Relaxed surfaces of AuNa3O3 (P42/mnm)

Miller indices refer to the conventional cell with roughly a = 9.5 Å, c = 4.5 Å. A slab's termination, or an adsorbate's site, needn't be the most stable one. Unless it was free, the lattice is the bulk crystal's, which may come from another functional.

A (101) slab (12 Au, 36 Na and 36 O atoms), relaxed in r2SCAN:
84
Lattice="9.345 0 0 0 10.3822 0 0 0 26.0237" pbc="T T F"
Na 6.167 5.044 7.497
Na 7.85 10.235 7.497
Na 1.092 4.838 7.569
Na 3.581 10.029 7.569
O 8.287 4.721 7.657
O 5.73 9.912 7.657
O 0.927 2.8 8.508
Au 8.206 2.944 8.48
O 6.2 3.021 8.502
O 3.746 7.991 8.508
Au 5.812 8.135 8.48
O 7.817 8.212 8.502
Na 3.853 2.923 8.598
Na 0.819 8.114 8.598
O 3.064 0.975 9.319
O 1.608 6.166 9.319
Au 1.071 0.967 9.38
Na 5.915 0.973 9.407
O 8.359 1.072 9.38
Au 3.602 6.158 9.38
Na 8.103 6.164 9.407
O 5.658 6.263 9.38
O 3.596 4.381 10.288
O 1.076 9.572 10.288
Na 1.361 4.144 10.381
Na 3.312 9.335 10.381
Na 5.838 4.076 10.502
Na 8.18 9.267 10.502
Na 3.523 1.853 11.463
Na 1.15 7.044 11.463
Na 7.989 1.766 11.571
Na 6.028 6.957 11.571
O 5.745 1.524 11.658
O 8.273 6.715 11.658
Au 8.253 4.936 12.545
Na 3.536 4.95 12.522
Na 1.137 10.141 12.522
Au 5.765 10.127 12.545
O 0.966 4.797 12.572
O 6.265 4.945 12.583
O 3.707 9.988 12.572
O 7.753 10.136 12.583
O 3.08 2.938 13.441
O 1.592 8.129 13.441
Au 1.092 2.947 13.479
Na 5.809 2.933 13.502
O 8.379 3.086 13.451
Au 3.58 8.138 13.479
Na 8.208 8.124 13.502
O 5.638 8.277 13.451
O 1.072 1.168 14.365
O 3.6 6.359 14.365
Na 3.317 0.926 14.452
Na 1.356 6.117 14.452
Na 8.195 0.84 14.561
Na 5.822 6.031 14.561
Na 3.507 3.807 15.522
Na 1.165 8.998 15.522
Na 7.984 3.739 15.643
Na 6.033 8.93 15.643
O 5.749 3.502 15.735
O 8.269 8.693 15.735
O 3.687 1.62 16.644
Na 1.242 1.72 16.617
Au 5.743 1.725 16.644
O 0.986 6.811 16.644
Na 3.43 6.911 16.617
Au 8.274 6.916 16.644
O 7.737 1.718 16.704
O 6.281 6.909 16.704
Na 5.492 4.96 17.426
Na 8.526 10.151 17.426
Au 1.139 4.939 17.543
O 3.145 4.862 17.522
O 8.418 5.083 17.516
O 1.528 10.053 17.522
Au 3.533 10.13 17.543
O 5.599 10.274 17.516
O 1.058 3.162 18.367
O 3.615 8.353 18.367
Na 3.178 2.84 18.527
Na 8.253 3.045 18.455
Na 1.495 8.031 18.527
Na 5.764 8.236 18.455

A (001) slab (12 Au, 36 Na and 36 O atoms), relaxed in r2SCAN:
84
Lattice="9.345 0 0 0 9.345 0 0 0 26.1286" pbc="T T F"
Na 5.899 1.035 7.429
O 8.375 0.97 7.406
Au 1.101 1.101 7.405
O 3.108 1.093 7.444
O 1.093 3.108 7.444
Na 8.31 3.446 7.429
Na 1.035 5.899 7.429
O 8.252 6.237 7.444
Au 8.244 8.244 7.405
Na 3.446 8.31 7.429
O 6.237 8.252 7.444
O 0.97 8.375 7.406
Na 3.242 3.242 7.462
Na 6.103 6.103 7.462
Au 5.77 3.575 9.645
Au 3.575 5.77 9.645
Na 3.537 1.153 9.681
Na 8.02 1.325 9.662
O 5.76 1.59 9.656
Na 1.153 3.537 9.681
O 7.755 3.585 9.656
O 3.713 3.713 9.656
O 5.632 5.632 9.656
O 1.59 5.76 9.656
Na 8.192 5.808 9.681
O 3.585 7.755 9.656
Na 1.325 8.02 9.662
Na 5.808 8.192 9.681
O 8.382 0.963 11.941
Au 1.095 1.095 11.943
O 3.084 1.08 11.94
Na 5.841 1.133 11.93
O 1.08 3.084 11.94
Na 3.322 3.322 11.928
Na 8.212 3.504 11.93
Na 1.133 5.841 11.93
Na 6.023 6.023 11.928
O 8.265 6.261 11.94
Na 3.504 8.212 11.93
Au 8.25 8.25 11.943
O 6.261 8.265 11.94
O 0.963 8.382 11.941
Na 3.539 1.168 14.199
Na 7.994 1.351 14.2
O 5.753 1.589 14.189
Na 1.168 3.539 14.199
Au 5.768 3.577 14.186
O 7.756 3.592 14.189
O 3.71 3.71 14.188
O 5.635 5.635 14.188
O 1.589 5.753 14.189
Au 3.577 5.768 14.186
Na 8.177 5.806 14.199
O 3.592 7.756 14.189
Na 1.351 7.994 14.2
Na 5.806 8.177 14.199
Na 5.826 1.136 16.447
Na 8.209 3.519 16.447
Na 1.136 5.826 16.447
Na 3.519 8.209 16.447
O 8.386 0.959 16.472
Au 1.098 1.098 16.483
O 3.083 1.088 16.473
O 1.088 3.083 16.473
Na 3.348 3.348 16.467
Na 5.997 5.997 16.467
O 8.257 6.262 16.473
Au 8.247 8.247 16.483
O 6.262 8.257 16.473
O 0.959 8.386 16.472
Na 3.638 1.227 18.699
Na 7.915 1.43 18.667
O 5.766 1.564 18.684
Na 1.227 3.638 18.699
Au 5.773 3.572 18.724
O 7.781 3.579 18.684
O 3.703 3.703 18.722
O 5.642 5.642 18.722
Na 8.118 5.707 18.699
O 1.564 5.766 18.684
Au 3.572 5.773 18.724
O 3.579 7.781 18.684
Na 1.43 7.915 18.667
Na 5.707 8.118 18.699

A (111) slab (12 Au, 36 Na and 36 O atoms), relaxed in r2SCAN with the first 34 atoms held:
84
Lattice="10.3822 0 0 1.9708 10.1934 0 0 0 26.0073" pbc="T T F"
Na 8.47 0.603 11.143
Na 6.382 3.085 11.121
Na 4.241 5.68 11.121
O 9.279 5.89 11.132
O 7.544 7.992 11.132
Na 2.2 8.202 11.143
Au 9.397 7.754 12.006
Na 5.42 0.165 12.082
Na 1.191 5.29 12.082
O 0.382 0.315 12.228
O 8.857 2.556 12.198
Na 3.451 2.848 12.212
O 4.191 8.211 12.198
O 11.186 7.393 12.794
O 9.382 9.579 12.794
Au 10.646 2.225 12.998
Na 8.642 4.654 12.998
Na 6.21 7.602 12.998
Au 4.205 10.031 12.998
O 5.47 2.677 13.203
O 3.666 4.862 13.203
O 2.117 1.747 13.768
O 10.661 4.045 13.799
Na 11.401 9.408 13.785
O 5.995 9.699 13.799
Na 7.461 1.897 13.915
Na 3.279 6.965 13.915
Au 5.455 4.502 13.99
Na 4.411 1.459 14.854
Na 2.27 4.054 14.854
O 7.308 4.263 14.865
O 5.573 6.366 14.865
Na 10.611 6.575 14.875
Na 8.47 9.17 14.875
Na 10.634 2.356 7.539
Na 4.332 9.993 7.539
O 2.385 1.968 8.476
Na 7.176 2.214 8.511
O 10.915 4.261 8.463
Na 3.536 6.625 8.511
O 6.256 9.907 8.463
Na 5.417 4.47 8.567
Au 12 9.902 8.682
O 9.058 1.404 8.848
O 3.098 8.627 8.848
Au 4.249 1.5 9.259
Au 2.279 3.887 9.259
Na 10.61 6.258 9.28
Na 8.158 9.229 9.28
O 7.388 4.285 9.452
O 5.61 6.44 9.452
O 6.016 1.133 10.077
O 4.121 3.401 10.065
Na 9.389 3.543 10.094
O 2.254 5.692 10.077
Na 5.261 8.546 10.094
Au 7.412 6.116 10.233
Na 1.322 1.091 10.324
Au 7.444 6.143 15.743
Na 1.348 1.113 15.83
Na 9.573 3.676 15.842
Na 5.427 8.701 15.842
O 6.818 0.935 15.882
O 2.212 6.516 15.882
O 10.661 8.797 15.916
O 9.247 5.785 16.509
O 7.435 7.981 16.509
Au 8.589 0.526 16.673
Au 2.147 8.333 16.673
O 3.305 0.867 16.868
O 1.478 3.081 16.868
Na 6.69 3.072 16.926
Na 4.286 5.985 16.926
O 8.679 2.313 17.413
O 3.919 8.082 17.413
O 0.041 0.034 17.456
Na 5.394 0.257 17.51
Na 1.276 5.247 17.51
Na 9.377 7.738 17.488
Au 3.311 2.732 17.642
O 5.062 2.344 18.309
O 3.262 4.525 18.309
Na 10.549 2.154 18.425
Na 4.117 9.949 18.425
